Relaxed surfaces of S2In2Te (R3m)

Miller indices refer to the conventional cell with roughly a = 4.0 Å, c = 28.7 Å. A slab's termination, or an adsorbate's site, needn't be the most stable one. Unless it was free, the lattice is the bulk crystal's, which may come from another functional.

A (0001) slab (4 In, 4 S and 2 Te atoms), relaxed in r2SCAN+rVV10 with the first 4 atoms held:
10
Lattice="4.0456 0 0 -2.0228 3.5036 0 0 0 30.4938" pbc="T T F"
In 2.023 1.168 12.264
Te 0 0 13.739
S 0 2.336 16.755
In 2.023 1.168 17.931
S 0 0 7.193
In 0 2.336 8.313
S 2.023 1.168 9.877
S 0 0 19.48
In 0 0 21.867
Te 0 2.336 23.365

A (11-20) slab (12 In, 12 S and 6 Te atoms), relaxed in r2SCAN+rVV10:
30
Lattice="7.0072 0 0 2.3357 9.585 0 0 0 24.454" pbc="T T F"
S 3.541 2.577 6.127
Te 7.199 5.224 6.373
In 4.783 4.308 7.138
S 6.945 0.609 7.242
In 2.106 1.56 7.805
Te 3.742 6.377 8.765
In 8.189 5.28 8.919
S 3.554 0.065 9.293
In 5.935 1.008 9.402
S 1.254 2.946 9.739
S 4.83 2.774 11.095
Te 7.127 6.647 11.139
In 4.727 5.232 11.153
In 2.523 1.29 11.331
S 2.54 9.554 11.301
In 6.027 1.29 13.123
S 6.044 9.554 13.153
In 8.231 5.232 13.301
Te 3.624 6.647 13.316
S 1.326 2.774 13.359
S 4.757 2.946 14.715
In 2.432 1.008 15.052
S 0.05 0.065 15.161
In 4.686 5.28 15.535
Te 7.246 6.377 15.689
In 5.609 1.56 16.649
S 3.442 0.609 17.212
In 1.279 4.308 17.316
Te 3.696 5.224 18.081
S 7.044 2.577 18.327

A (11-26) slab (12 In, 12 S and 6 Te atoms), relaxed in r2SCAN+rVV10 with the first 14 atoms held:
30
Lattice="7.0072 0 0 2.3357 10.4038 0 0 0 26.2124" pbc="T T F"
S 2.336 8.788 10.897
In 1.168 3.863 11.014
In 4.671 9.871 11.354
Te 3.504 5.222 11.588
S 4.671 0.848 11.938
S 5.839 8.001 12.761
In 4.671 3.077 12.878
In 8.175 9.084 13.218
Te 7.007 4.435 13.452
S 1.168 0.062 13.801
S 2.336 7.214 14.624
In 1.168 2.29 14.742
In 4.671 8.298 15.082
Te 3.504 3.649 15.315
S 6.76 0.675 7.444
S 3.43 2.978 7.517
In 1.944 1.231 8.326
Te 7.099 5.201 8.853
S 5.704 9.617 9.037
In 4.633 4.181 9.172
In 5.719 0.03 9.535
S 1.025 1.527 10.677
S 6.947 10.05 15.376
In 7.891 8.025 16.573
S 5.732 6.92 16.781
In 4.554 1.593 16.925
Te 7.165 2.463 17.415
In 1.192 0.005 18.259
S 2.398 8.345 18.456
Te 3.62 0.565 19.293
